Relaxed surfaces of K2Mg3Mo6O16 (P-3m1)

Miller indices refer to the conventional cell with roughly a = 5.8 Å, c = 11.7 Å. A slab's termination, or an adsorbate's site, needn't be the most stable one. Unless it was free, the lattice is the bulk crystal's, which may come from another functional.

A (20-21) slab (10 K, 15 Mg, 30 Mo and 80 O atoms), relaxed in r2SCAN with the first 48 atoms held:
135
Lattice="5.8021 0 0 2.901 23.9333 0 0 0 27.4025" pbc="T T F"
O 4.409 18.646 11.492
O 7.196 18.646 11.492
O 2.901 0.014 11.594
O 2.901 23.638 11.673
O 1.574 11.936 11.803
O 4.228 11.936 11.803
K 5.802 16.316 11.814
Mg 2.901 10.384 12.253
K 5.802 4.453 12.693
O 1.574 8.833 12.704
O 4.228 8.833 12.704
O 5.802 21.064 12.834
O 2.901 20.755 12.913
O 1.393 2.122 13.015
O 4.409 2.122 13.015
O 2.901 13.878 13.004
O 5.802 14.068 13.112
Mo 4.53 19.476 13.244
Mo 7.074 19.476 13.244
Mg 5.802 22.97 13.243
Mo 5.802 0.83 13.417
Mo 2.901 7.444 13.546
Mg 5.802 9.238 13.72
Mo 4.53 12.732 13.719
Mo 7.074 12.732 13.719
O 1.508 6.152 13.948
O 4.295 6.152 13.948
O 5.802 18.14 13.851
O 2.901 18.329 13.959
O 5.802 11.144 14.13
O 2.901 11.453 14.05
K 2.901 3.822 14.27
O 4.228 23.375 14.259
O 7.376 23.375 14.259
Mg 2.901 21.823 14.71
K 5.802 15.892 15.149
O 4.228 20.272 15.16
O 7.376 20.272 15.16
O 2.901 8.569 15.29
O 5.802 8.26 15.369
O 5.802 1.384 15.46
O 4.409 13.561 15.472
O 7.196 13.561 15.472
O 2.901 1.574 15.568
Mo 1.629 6.982 15.7
Mo 4.173 6.982 15.7
Mg 2.901 10.476 15.699
Mo 2.901 18.883 16.002
K 2.901 7.554 6.995
O 1.456 2.055 7.541
O 4.346 2.055 7.541
O 1.383 9.553 7.776
O 4.419 9.553 7.776
O 2.901 22.393 7.787
O 2.901 14.634 7.888
O 5.802 22.017 7.992
Mg 5.802 0.572 8.101
O 5.802 14.899 8.395
O 2.901 19.409 8.435
Mo 2.901 1.825 8.525
Mo 4.123 20.918 8.47
Mo 7.481 20.918 8.47
Mo 5.802 8.651 8.626
Mg 2.901 10.283 8.705
O 1.356 7.148 9.032
O 4.446 7.148 9.032
Mo 4.274 13.819 8.984
Mo 7.33 13.819 8.984
O 5.802 19.64 9.002
O 5.802 12.527 9.104
K 5.802 4.875 9.159
O 2.901 12.227 9.173
O 1.532 0.443 9.432
O 4.27 0.443 9.432
K 2.901 17.145 9.592
Mg 5.802 22.972 9.789
O 4.494 21.402 10.321
O 7.11 21.402 10.321
O 2.901 2.427 10.448
O 2.901 9.299 10.434
O 5.802 9.603 10.38
O 4.22 14.802 10.545
O 7.384 14.802 10.545
O 5.802 2.612 10.605
Mo 1.277 7.981 10.763
Mo 4.525 7.981 10.763
Mg 5.802 11.49 10.756
Mo 2.901 13.315 10.977
Mo 5.802 19.936 11.091
Mo 1.261 1.273 11.247
Mo 4.541 1.273 11.247
Mg 2.901 21.769 11.3
O 5.802 6.667 11.413
O 2.901 6.848 11.558
Mo 5.802 12.264 15.865
Mg 5.802 20.747 16.033
Mo 1.616 0.252 16.175
Mo 4.187 0.252 16.175
O 2.901 5.624 16.288
O 5.802 5.738 16.331
O 4.261 17.531 16.538
O 7.343 17.531 16.538
O 5.802 22.594 16.508
O 2.901 22.902 16.511
O 4.505 10.791 16.675
O 7.099 10.791 16.675
K 2.901 15.088 17.202
Mg 5.802 9.134 17.297
K 2.901 3.449 17.625
O 5.802 19.746 17.583
O 1.334 7.635 17.651
O 4.468 7.635 17.651
O 2.901 20.055 17.756
O 1.521 1.004 17.995
O 4.281 1.004 17.995
O 5.802 12.636 17.96
Mo 4.18 18.504 18.169
Mo 7.424 18.504 18.169
Mg 2.901 22.004 18.232
Mo 5.802 5.943 18.268
Mo 5.802 23.542 18.253
O 2.901 12.89 18.434
Mo 1.666 11.386 18.493
Mo 4.136 11.386 18.493
Mg 2.901 8.072 18.652
O 2.901 17.22 18.945
O 1.369 5.127 18.99
O 4.433 5.127 18.99
O 5.802 10.269 19.004
O 4.546 22.256 19.116
O 7.058 22.256 19.116
O 2.901 9.919 19.208
Mg 5.802 20.77 19.297
K 5.802 2.664 19.389
O 5.802 18.587 19.564

A (01-11) slab (6 K, 9 Mg, 18 Mo and 48 O atoms), relaxed in r2SCAN with the first 29 atoms held:
81
Lattice="5.8021 0 0 -2.901 12.7333 0 0 0 29.4094" pbc="T T F"
Mo 2.901 0.333 12.395
Mg 2.901 4.052 12.397
O 0 7.249 12.847
O 2.901 7.467 12.825
O 1.327 4.97 12.992
O 4.475 4.97 12.992
O 2.901 2.26 13.166
O 0 2.054 13.41
K 2.901 10.133 13.431
O -1.393 12.245 13.471
O 1.393 12.245 13.471
Mo 1.629 6.729 14.094
Mo 4.173 6.729 14.094
Mg 0 3.966 14.257
Mo 1.629 1.203 14.42
Mo 4.173 1.203 14.42
O -1.508 8.419 15.043
O 1.508 8.419 15.043
O 0 5.877 15.103
K 0 10.532 15.083
O 2.901 5.671 15.347
O 1.327 2.961 15.522
O 4.475 2.961 15.522
O 2.901 0.465 15.689
O 0 0.682 15.667
Mg 2.901 3.88 16.117
Mo 2.901 7.598 16.118
Mo 0 2.316 17.012
Mg 0 6.035 17.014
Mg 0 1.785 8.092
O 0 5.434 8.105
K 0 8.04 8.171
O 2.901 5.309 8.368
O 1.465 2.869 8.551
O 4.337 2.869 8.551
O 2.901 12.712 8.624
O 0 12.668 8.863
O -1.411 10.202 8.968
O 1.411 10.202 8.968
Mo 1.302 4.585 9.313
Mo 4.5 4.585 9.313
Mg 2.901 1.864 9.644
Mo -1.566 11.719 9.757
Mo 1.566 11.719 9.757
K 2.901 8.44 10.411
O 2.901 3.875 10.483
O -1.428 6.286 10.528
O 1.428 6.286 10.528
O 0 3.737 10.792
O 1.573 0.921 10.946
O 4.23 0.921 10.946
O 2.901 11.217 11.118
O 0 11.394 11.109
Mg 0 1.853 11.495
Mo 0 5.633 11.489
O 2.901 9.272 17.453
O 0 9.545 17.473
O -1.561 6.98 17.627
O 1.561 6.98 17.627
O 0 4.258 17.856
K 0 12.167 18.028
O 1.354 1.506 18.135
O 4.448 1.506 18.135
O 2.901 4.089 18.058
Mo -1.309 8.722 18.686
Mo 1.309 8.722 18.686
Mg 2.901 6.042 18.939
Mo 1.292 3.18 19.099
Mo 4.51 3.18 19.099
O 2.901 7.956 19.682
O -1.44 10.441 19.839
O 1.44 10.441 19.839
O 0 7.647 19.943
K 2.901 12.671 20.039
O 2.901 2.191 20.257
O 1.551 5.109 20.324
O 4.251 5.109 20.324
O 0 2.539 20.442
Mo 0 9.543 20.608
Mg 0 6.031 20.927
Mo 2.901 3.899 21.025

A (11-23) slab (10 K, 15 Mg, 30 Mo and 80 O atoms), relaxed in r2SCAN:
135
Lattice="10.0495 0 0 5.0247 14.582 0 0 0 27.1491" pbc="T T F"
O 11.909 7.734 7.326
O 6.8 1.599 7.596
K 3.256 5.632 7.568
O 7.555 7.453 7.934
O 10.702 10.299 8.069
O 6.724 10.114 8.234
Mg 8.603 10.517 8.442
O 10.78 13.249 8.446
Mo 6.954 0.186 8.533
Mo 10.964 8.498 8.536
O 10.032 1.29 8.646
Mo 6.07 8.333 8.824
O 5.876 13.123 8.799
O 5.083 6.6 8.962
Mg 5.198 11.2 8.996
O 10.071 6.727 9.113
O 4.416 9.385 9.156
Mg 11.693 11.613 9.243
Mo 14.459 14.379 9.265
O 9.18 9.095 9.588
O 8.506 12.117 9.591
K 8.159 3.255 9.718
Mo 8.16 7.383 9.745
O 13.523 12.247 9.741
Mo 9.384 13.96 9.702
O 2.79 0.438 9.936
K 1.704 2.88 9.915
O 2.49 5.506 10.114
O 7.486 5.592 10.119
O 7.854 0.582 10.177
O 11.629 8.312 10.4
Mo 6.994 13.23 10.495
Mo 5.948 6.583 10.684
O 6.703 8.506 10.716
Mg 3.446 8.794 10.671
O 5.855 11.56 10.911
Mo 10.99 6.358 10.978
O 10.854 11.331 11.036
O 5.097 14.03 11.093
O 10.123 4.631 11.208
O 5.015 4.794 11.402
Mg 10.036 9.397 11.367
O 10.098 14.151 11.391
O 9.337 7.451 11.546
Mo 9.127 12.409 11.591
O 4.229 7.329 11.659
Mg 6.708 10.105 11.797
Mo 14.096 12.235 11.758
O 13.406 10.295 11.944
Mo 3.154 5.574 11.958
O 8.524 10.563 12.174
O 2.475 3.785 12.341
O 7.593 13.4 12.321
K 6.823 1.19 12.366
O 12.589 13.245 12.407
K 3.382 1.384 12.526
O 7.499 3.739 12.494
O 6.529 6.513 12.732
Mo 11.939 11.466 12.824
Mo 10.976 4.797 12.946
O 11.726 6.721 12.862
Mg 8.338 7.018 13.114
O 10.815 9.747 13.212
Mo 5.963 4.592 13.304
O 5.814 9.612 13.408
O 10.053 12.244 13.453
O 4.949 12.416 13.498
Mg 5.025 7.656 13.575
O 5.101 2.896 13.651
O 10.046 3.068 13.696
O 4.235 5.7 13.741
Mo 4.086 10.72 13.846
O 9.284 5.565 13.937
Mg 11.761 8.295 14.035
Mo 9.123 10.515 14.204
Mo 8.16 3.846 14.325
O 8.373 8.591 14.287
O 3.521 8.799 14.417
K 6.667 13.928 14.624
O 7.51 2.067 14.743
O 12.6 11.573 14.655
O 2.457 1.912 14.828
O 7.574 11.527 14.808
K 13.276 14.122 14.783
O 11.575 4.749 14.975
O 6.693 5.017 15.206
Mo 6.895 9.738 15.191
Mo 6.003 3.077 15.391
Mg 3.342 5.207 15.352
O 5.821 7.983 15.49
Mo 10.972 2.903 15.558
O 10.762 7.861 15.603
O 5.035 10.518 15.747
O 10.001 1.161 15.758
Mg 10.063 5.915 15.782
O 9.976 10.681 15.941
O 4.953 1.282 16.056
O 9.245 3.981 16.113
O 4.194 3.752 16.238
Mo 9.109 8.955 16.172
O 3.347 6.806 16.433
Mg 6.604 6.518 16.478
Mo 4.102 8.729 16.465
Mo 3.055 2.083 16.654
O 8.47 7 16.749
O 7.221 0.148 16.972
O 12.613 9.72 17.03
O 7.559 9.806 17.035
O 2.234 0.292 17.213
K 8.346 12.432 17.234
Mo 0.665 1.352 17.447
O 6.576 3.065 17.408
Mo 11.939 7.929 17.404
K 11.94 12.058 17.431
O 1.543 3.195 17.558
O 10.919 6.217 17.561
Mo 5.64 0.933 17.884
Mg 8.406 3.699 17.906
O 5.633 5.927 17.993
O 10.028 8.585 18.036
Mg 4.852 4.112 18.153
O 4.966 8.712 18.187
Mo 3.979 6.98 18.325
O 4.173 2.189 18.35
O 10.067 14.023 18.503
Mo 8.12 0.544 18.617
Mo 9.135 6.814 18.613
O 9.319 2.064 18.703
Mg 11.496 4.795 18.707
O 3.325 5.199 18.915
O 9.397 5.013 19.08
O 12.544 7.859 19.215
K 6.793 9.68 19.581
O 13.299 13.714 19.553
O 8.19 7.578 19.823

A (01-11) slab (6 K, 9 Mg, 18 Mo and 48 O atoms), relaxed in r2SCAN:
81
Lattice="5.8021 0 0 -2.901 12.7333 0 0 0 28.5166" pbc="T T F"
Mg 2.901 0.148 7.929
Mo 0 9.101 7.891
O 2.901 3.399 8.179
O 0 11.009 8.405
O 1.402 1.021 8.526
O 4.4 1.021 8.526
K 2.901 5.944 8.547
O 0 3.482 8.565
O -1.423 8.228 8.681
O 1.423 8.228 8.681
O 2.901 10.72 8.777
Mg 0 0.05 9.506
Mo 1.58 2.742 9.463
Mo 4.222 2.742 9.463
Mo -1.322 9.996 9.785
Mo 1.322 9.996 9.785
O 0 1.926 10.546
O 1.542 4.505 10.451
O 4.26 4.505 10.451
K 0 6.518 10.489
O 2.901 1.743 10.769
O -1.558 11.688 10.849
O 1.558 11.688 10.849
O 0 9.186 10.996
O 2.901 9.416 11.01
Mg 0 12.678 11.448
Mo 2.901 3.687 11.489
Mg 0 2.093 12.435
Mo 2.901 11.074 12.385
O 2.901 5.293 12.894
O 0 5.5 12.862
O 1.572 3.013 13.036
O 4.231 3.013 13.036
O 0 0.265 13.134
O 2.901 0.045 13.368
K 0 8.145 13.41
O -1.512 10.251 13.436
O 1.512 10.251 13.436
Mo 1.277 4.748 14.12
Mo 4.525 4.748 14.12
Mg 2.901 1.983 14.258
Mo -1.624 11.95 14.397
Mo 1.624 11.95 14.397
O 2.901 3.92 15.149
O -1.389 6.448 15.08
O 1.389 6.448 15.08
K 2.901 8.554 15.107
O 0 3.701 15.382
O 1.572 0.953 15.48
O 4.231 0.953 15.48
O 0 11.406 15.623
O 2.901 11.199 15.655
Mg 0 1.873 16.082
Mo 0 5.625 16.131
Mo 2.901 0.279 17.027
Mg 2.901 4.021 17.069
O 0 7.283 17.507
O 2.901 7.513 17.52
O 2.901 2.222 17.748
O 1.343 5.011 17.668
O 4.459 5.011 17.668
O 0 2.04 17.971
K 2.901 10.181 18.028
O -1.359 12.194 18.066
O 1.359 12.194 18.066
Mo 1.579 6.703 18.732
Mo 4.223 6.703 18.732
Mg 0 3.916 19.01
Mo 1.58 1.224 19.053
Mo 4.222 1.224 19.053
O 0 5.979 19.74
O -1.479 8.471 19.836
O 1.479 8.471 19.836
O 0 0.483 19.951
O 1.402 2.944 19.991
O 4.4 2.944 19.991
K 0 10.755 19.969
O 2.901 5.69 20.112
O 2.901 0.567 20.338
Mg 2.901 3.817 20.587
Mo 2.901 7.598 20.626

A (02-21) slab (10 K, 15 Mg, 30 Mo and 80 O atoms), relaxed in r2SCAN with the first 62 atoms held:
135
Lattice="5.8021 0 0 -2.901 23.9333 0 0 0 29.3425" pbc="T T F"
O 1.574 11.264 12.034
O 4.228 11.264 12.034
O 2.901 23.525 12.044
O 2.901 14.206 12.186
O 0 23.276 12.244
O 1.574 2.285 12.395
O 4.228 2.285 12.395
O 0 13.957 12.386
O -1.393 16.712 12.617
O 1.393 16.712 12.617
O 2.901 4.549 12.693
O 0 4.766 12.713
Mg 0 12.051 12.795
K 2.901 18.777 13.064
Mo -1.629 22.246 13.07
Mo 1.629 22.246 13.07
Mg 2.901 1.055 13.443
Mo 2.901 10.344 13.372
Mo 0 15.699 13.514
Mo 1.272 3.798 13.816
Mo 4.53 3.798 13.816
K 0 7.266 13.822
Mg 2.901 13.992 14.091
O 2.901 21.277 14.173
O 0 21.494 14.193
O 1.508 9.331 14.269
O 4.295 9.331 14.269
O 2.901 12.086 14.501
O -1.327 23.759 14.491
O 1.327 23.759 14.491
O 2.901 2.767 14.643
O 0 11.837 14.7
O 0 2.518 14.842
O -1.327 14.779 14.852
O 1.327 14.779 14.852
O 1.393 5.273 15.073
O 4.409 5.273 15.073
O 0 17.043 15.149
O 2.901 17.261 15.17
Mg 0 0.612 15.251
K 2.901 7.338 15.52
Mo 1.629 10.806 15.526
Mo 4.173 10.806 15.526
Mo 0 22.838 15.829
Mg 0 13.549 15.899
Mo 0 4.26 15.97
Mo -1.629 16.292 16.272
Mo 1.629 16.292 16.272
K 2.901 19.76 16.279
Mg 2.901 2.553 16.548
O 2.901 9.838 16.629
O 0 10.055 16.65
O -1.393 21.825 16.726
O 1.393 21.825 16.726
O -1.327 12.319 16.947
O 1.327 12.319 16.947
O 2.901 0.647 16.957
O 0 15.261 17.099
O 0 0.398 17.156
O 1.327 3.34 17.308
O 4.475 3.34 17.308
O 2.901 15.012 17.298
O 2.901 3.234 7.73
O 0 3.66 8.083
K 2.901 6.146 8.381
Mo 0 9.282 8.61
Mo 1.531 2.885 9.058
Mo 4.271 2.885 9.058
O 1.438 8.274 9.209
O 4.364 8.274 9.209
Mg 0 12.984 9.288
O 0 11.059 9.489
O 0 1.757 9.683
O -1.547 22.507 9.655
O 1.547 22.507 9.655
O 2.901 10.711 9.807
O 2.901 1.495 9.869
O -1.499 13.716 10.045
O 1.499 13.716 10.045
O 1.583 4.413 10.094
O 4.219 4.413 10.094
O 0 16.137 10.192
Mg 0 23.434 10.258
Mo 1.318 9.8 10.636
Mo 4.484 9.8 10.636
O 2.901 16.103 10.556
K 0 6.34 10.654
Mo 2.901 22.026 10.735
Mg 2.901 12.597 10.837
K 0 18.723 10.99
Mo 2.901 3.217 11.091
Mo -1.318 15.224 11.302
Mo 1.318 15.224 11.302
Mg 0 1.477 11.618
O 0 8.78 11.689
O 2.901 8.995 11.75
O -1.519 20.854 11.797
O 1.519 20.854 11.797
O 0 5.614 17.604
O -1.513 17.761 17.573
O 1.513 17.761 17.573
O 2.901 5.821 17.653
Mg 2.901 13.111 17.72
Mo -1.32 23.32 18.042
Mo 1.32 23.32 18.042
Mo 0 11.372 18.247
K 0 19.977 18.244
Mo 2.901 16.687 18.388
Mg 0 2.012 18.5
Mo 1.582 4.798 18.704
Mo 4.22 4.798 18.704
K 2.901 8.225 18.671
O 2.901 22.424 18.79
Mg 0 15.095 19.049
O 1.317 10.153 19.221
O 4.485 10.153 19.221
O 0 22.412 19.163
O 1.398 0.89 19.301
O 4.404 0.89 19.301
O 0 3.892 19.54
O 0 13.096 19.558
O -1.593 15.873 19.727
O 1.593 15.873 19.727
O 2.901 3.538 19.845
O 2.901 12.975 19.781
Mg 2.901 1.622 20.048
O 1.468 6.325 20.138
O 4.334 6.325 20.138
Mo -1.366 11.658 20.297
Mo 1.366 11.658 20.297
Mg 2.901 14.794 20.478
Mo 2.901 5.308 20.734
K 0 8.395 20.918
O 2.901 10.946 21.32
O 0 11.225 21.592

A (01-13) slab (8 K, 12 Mg, 24 Mo and 64 O atoms), relaxed in r2SCAN with the first 40 atoms held:
108
Lattice="5.8021 0 0 -2.901 19.082 0 0 0 30.6973" pbc="T T F"
K 2.901 12.936 13.182
O 2.901 6.052 13.624
O 2.901 16.891 13.55
O 0 1.949 13.679
Mo 0 8.049 13.679
O 0 16.711 13.675
Mg 2.901 3.969 13.808
O 0 5.99 13.937
O 2.901 10.31 13.942
Mo 2.901 18.972 13.937
O 2.901 1.887 13.992
O 0 10.13 14.066
K 0 14.084 14.434
Mg 2.901 7.114 15.22
Mo 1.272 1.63 15.288
Mo 4.53 1.63 15.288
O 1.327 8.206 15.296
O 4.475 8.206 15.296
O -1.508 18.774 15.276
O 1.508 18.774 15.276
O 1.574 3.703 15.401
O 4.228 3.703 15.401
Mo 1.629 10.278 15.409
Mo 4.173 10.278 15.409
O -1.508 12.216 15.422
O 1.508 12.216 15.422
Mg 0 4.794 15.477
K 0 16.906 16.263
O 2.901 1.778 16.631
O 0 10.021 16.705
O 0 1.598 16.755
O 2.901 5.919 16.76
Mo 2.901 12.018 16.76
Mg 0 7.939 16.889
Mo 2.901 3.859 17.018
O 2.901 9.959 17.018
O 0 14.279 17.023
O 0 5.856 17.073
O 2.901 14.099 17.147
K 2.901 18.054 17.515
O 2.901 2.271 7.758
O 0 2.501 8.091
K 0 5.861 8.269
Mg 0 18.35 9.122
O 1.406 0.334 9.235
O 4.396 0.334 9.235
Mo 1.594 2.275 9.192
Mo 4.208 2.275 9.192
O 1.488 4.29 9.381
O 4.314 4.29 9.381
O 0 17.03 10.515
O 0 2.081 10.563
Mo 2.901 4.106 10.585
Mg 2.901 19.072 10.58
O 2.901 2.063 10.846
O 0 6.338 10.861
O 2.901 6.171 10.975
Mo 0 15.102 10.972
O 2.901 16.955 10.968
K 2.901 9.795 11.297
Mg 0 3.165 12.119
O -1.423 14.706 12.092
O 1.423 14.706 12.092
O 1.577 4.242 12.247
O 4.225 4.242 12.247
Mo -1.315 16.801 12.2
Mo 1.315 16.801 12.2
Mo 1.265 6.301 12.327
Mo 4.538 6.301 12.327
O -1.56 18.799 12.323
O 1.56 18.799 12.323
Mg 2.901 0.866 12.352
O 1.398 8.243 12.369
O 4.404 8.243 12.369
O 1.503 3.665 18.328
O 4.299 3.665 18.328
Mg 0 11.042 18.345
Mo 1.636 5.607 18.37
Mo 4.166 5.607 18.37
O 1.324 7.666 18.45
O 4.478 7.666 18.45
O -1.56 12.191 18.374
O 1.56 12.191 18.374
Mo -1.315 14.189 18.497
Mo 1.315 14.189 18.497
Mg 2.901 8.743 18.578
O -1.423 16.284 18.605
O 1.423 16.284 18.605
K 0 2.113 19.4
O 0 5.737 19.722
O 2.901 14.036 19.729
Mo 0 15.888 19.725
O 2.901 5.57 19.837
O 0 9.846 19.851
Mo 0 7.802 20.112
O 2.901 9.827 20.134
Mg 2.901 11.918 20.117
O 0 13.96 20.182
O 1.413 7.618 21.316
O 4.389 7.618 21.316
Mo -1.307 9.633 21.505
Mo 1.307 9.633 21.505
O -1.495 11.574 21.462
O 1.495 11.574 21.462
Mg 0 12.64 21.575
K 2.901 6.047 22.428
O 2.901 9.407 22.606
O 0 9.638 22.939

A (01-13) slab (8 K, 12 Mg, 24 Mo and 64 O atoms), relaxed in r2SCAN with the first 40 atoms held:
108
Lattice="5.8021 0 0 -2.901 19.082 0 0 0 30.6973" pbc="T T F"
K 2.901 12.936 13.182
O 2.901 6.052 13.624
O 2.901 16.891 13.55
O 0 1.949 13.679
Mo 0 8.049 13.679
O 0 16.711 13.675
Mg 2.901 3.969 13.808
O 0 5.99 13.937
O 2.901 10.31 13.942
Mo 2.901 18.972 13.937
O 2.901 1.887 13.992
O 0 10.13 14.066
K 0 14.084 14.434
Mg 2.901 7.114 15.22
Mo 1.272 1.63 15.288
Mo 4.53 1.63 15.288
O 1.327 8.206 15.296
O 4.475 8.206 15.296
O -1.508 18.774 15.276
O 1.508 18.774 15.276
O 1.574 3.703 15.401
O 4.228 3.703 15.401
Mo 1.629 10.278 15.409
Mo 4.173 10.278 15.409
O -1.508 12.216 15.422
O 1.508 12.216 15.422
Mg 0 4.794 15.477
K 0 16.906 16.263
O 2.901 1.778 16.631
O 0 10.021 16.705
O 0 1.598 16.755
O 2.901 5.919 16.76
Mo 2.901 12.018 16.76
Mg 0 7.939 16.889
Mo 2.901 3.859 17.018
O 2.901 9.959 17.018
O 0 14.279 17.023
O 0 5.856 17.073
O 2.901 14.099 17.147
K 2.901 18.054 17.515
K 0 4.951 7.589
O 2.901 2.422 7.681
O 0 2.423 7.953
Mo 1.621 2.22 9.141
Mo 4.181 2.22 9.141
Mg 0 18.304 9.115
O 1.413 0.314 9.216
O 4.389 0.314 9.216
O 1.447 4.235 9.477
O 4.355 4.235 9.477
O 0 2.052 10.526
O 0 17.03 10.522
Mo 2.901 4.135 10.613
Mg 2.901 19.073 10.598
O 2.901 2.101 10.841
O 0 6.308 10.872
O 2.901 6.142 10.964
Mo 0 15.097 10.975
O 2.901 16.964 10.968
K 2.901 9.753 11.24
Mg 0 3.146 12.08
O -1.427 14.706 12.093
O 1.427 14.706 12.093
Mo -1.314 16.798 12.2
Mo 1.314 16.798 12.2
Mg 2.901 0.877 12.348
O 1.578 4.229 12.26
O 4.225 4.229 12.26
Mo 1.256 6.296 12.331
Mo 4.546 6.296 12.331
O -1.557 18.806 12.317
O 1.557 18.806 12.317
O 1.396 8.237 12.367
O 4.406 8.237 12.367
O 1.505 3.671 18.331
O 4.297 3.671 18.331
Mg 0 11.031 18.349
Mo 1.645 5.612 18.366
Mo 4.157 5.612 18.366
O 1.323 7.679 18.437
O 4.479 7.679 18.437
O -1.557 12.184 18.381
O 1.557 12.184 18.381
Mo -1.314 14.192 18.497
Mo 1.314 14.192 18.497
Mg 2.901 8.762 18.617
O -1.427 16.284 18.604
O 1.427 16.284 18.604
K 0 2.155 19.457
O 0 5.767 19.733
O 2.901 14.027 19.729
Mo 0 15.893 19.722
O 2.901 5.6 19.825
O 0 9.807 19.857
Mo 0 7.773 20.085
Mg 2.901 11.918 20.099
O 2.901 9.856 20.171
O 0 13.96 20.175
O 1.454 7.673 21.22
O 4.348 7.673 21.22
O -1.488 11.594 21.481
O 1.488 11.594 21.481
Mo -1.28 9.688 21.556
Mo 1.28 9.688 21.556
Mg 0 12.686 21.582
O 2.901 9.485 22.745
O 0 9.487 23.016
K 2.901 6.957 23.109

A (01-12) slab (6 K, 9 Mg, 18 Mo and 48 O atoms), relaxed in r2SCAN:
81
Lattice="5.8021 0 0 0 15.4234 0 0 0 28.012" pbc="T T F"
O 2.901 2.81 7.776
K 0 5.41 7.939
O 0 2.924 8.105
Mg 2.901 15.012 8.515
O 1.408 0.605 8.837
O 4.394 0.605 8.837
Mo 1.6 2.523 9.193
Mo 4.202 2.523 9.193
Mo 2.901 11.424 9.64
O 2.901 13.399 9.561
O 1.504 4.494 9.687
O 4.298 4.494 9.687
O 0 13.238 9.996
Mg 0 15.42 10.07
O 0 2.083 10.472
O 1.477 10.825 10.651
O 4.326 10.825 10.651
O 2.901 1.99 10.759
Mo 2.901 4.056 10.855
K 0 8.696 11.249
Mo 1.576 12.85 11.179
Mo 4.226 12.85 11.179
O 0 6.16 11.593
O 2.901 6.007 11.692
O 1.343 14.776 11.692
O 4.459 14.776 11.692
Mg 2.901 0.481 11.953
Mg 0 2.824 12.218
O 1.575 3.873 12.541
O 4.227 3.873 12.541
O 0 12.659 12.528
O 2.901 12.434 12.575
K 2.901 9.772 12.88
Mo 1.274 5.852 13.024
Mo 4.528 5.852 13.024
Mo 0 14.661 13.345
O 1.38 7.774 13.399
O 4.422 7.774 13.399
O 0 1.298 13.457
O 2.901 1.149 13.752
Mg 2.901 3.274 14.006
O 2.901 5.399 14.26
O 0 5.25 14.555
O 1.38 14.198 14.613
O 4.422 14.198 14.613
Mo 0 7.311 14.667
Mo 1.274 0.696 14.988
Mo 4.528 0.696 14.988
K 2.901 12.2 15.132
O 2.901 9.537 15.437
O 1.575 2.675 15.471
O 4.227 2.675 15.471
O 0 9.312 15.484
Mg 0 3.724 15.794
Mg 2.901 6.067 16.059
O 2.901 0.541 16.32
O 1.343 7.195 16.32
O 4.459 7.195 16.32
O 0 0.388 16.419
Mo 1.576 9.121 16.833
Mo 4.226 9.121 16.833
K 0 13.275 16.763
Mo 2.901 2.492 17.157
O 2.901 4.558 17.253
O 1.477 11.147 17.361
O 4.326 11.147 17.361
O 0 4.465 17.54
Mg 0 6.551 17.942
O 0 8.734 18.016
O 1.504 2.054 18.325
O 4.298 2.054 18.325
Mo 2.901 10.547 18.372
O 2.901 8.572 18.451
Mo 1.6 4.025 18.819
Mo 4.202 4.025 18.819
O 1.408 5.943 19.175
O 4.394 5.943 19.175
Mg 2.901 6.959 19.497
O 0 3.624 19.907
K 0 1.138 20.073
O 2.901 3.738 20.236

A (01-12) slab (6 K, 9 Mg, 18 Mo and 48 O atoms), relaxed in r2SCAN:
81
Lattice="5.8021 0 0 0 15.4234 0 0 0 28.012" pbc="T T F"
O 2.901 2.922 7.72
K 0 5.34 7.926
O 0 2.872 7.985
Mg 2.901 14.968 8.498
O 1.416 0.586 8.821
O 4.386 0.586 8.821
Mo 1.619 2.484 9.123
Mo 4.183 2.484 9.123
Mo 2.901 11.407 9.648
O 2.901 13.387 9.563
O 1.467 4.43 9.763
O 4.335 4.43 9.763
O 0 13.248 10.004
Mg 0 15.419 10.086
O 0 2.057 10.435
O 1.471 10.817 10.663
O 4.331 10.817 10.663
O 2.901 2.023 10.754
Mo 2.901 4.058 10.882
Mo 1.581 12.842 11.178
Mo 4.222 12.842 11.178
K 0 8.693 11.252
O 0 6.146 11.608
O 2.901 5.986 11.685
O 1.347 14.785 11.69
O 4.455 14.785 11.69
Mg 2.901 0.492 11.943
Mg 0 2.819 12.171
O 1.575 3.862 12.548
O 4.227 3.862 12.548
O 0 12.669 12.531
O 2.901 12.438 12.581
K 2.901 9.771 12.883
Mo 1.27 5.844 13.041
Mo 4.532 5.844 13.041
Mo 0 14.663 13.33
O 0 1.303 13.44
O 1.379 7.764 13.406
O 4.423 7.764 13.406
O 2.901 1.157 13.745
Mg 2.901 3.274 14.006
O 2.901 5.391 14.267
O 0 5.245 14.572
O 1.379 14.207 14.606
O 4.423 14.207 14.606
Mo 0 7.308 14.682
Mo 1.27 0.704 14.971
Mo 4.532 0.704 14.971
K 2.901 12.2 15.129
O 2.901 9.533 15.431
O 1.575 2.686 15.464
O 4.227 2.686 15.464
O 0 9.302 15.481
Mg 0 3.729 15.841
Mg 2.901 6.056 16.069
O 2.901 0.562 16.327
O 1.347 7.187 16.322
O 4.455 7.187 16.322
O 0 0.402 16.404
Mo 1.581 9.129 16.834
Mo 4.222 9.129 16.834
K 0 13.279 16.76
Mo 2.901 2.49 17.13
O 2.901 4.525 17.258
O 1.471 11.154 17.349
O 4.331 11.154 17.349
O 0 4.491 17.577
Mg 0 6.553 17.926
O 0 8.724 18.008
O 1.467 2.117 18.249
O 4.335 2.117 18.249
O 2.901 8.585 18.449
Mo 2.901 10.564 18.364
Mo 1.619 4.064 18.889
Mo 4.183 4.064 18.889
O 1.416 5.962 19.191
O 4.386 5.962 19.191
Mg 2.901 7.004 19.514
O 0 3.676 20.027
K 0 1.208 20.086
O 2.901 3.626 20.292
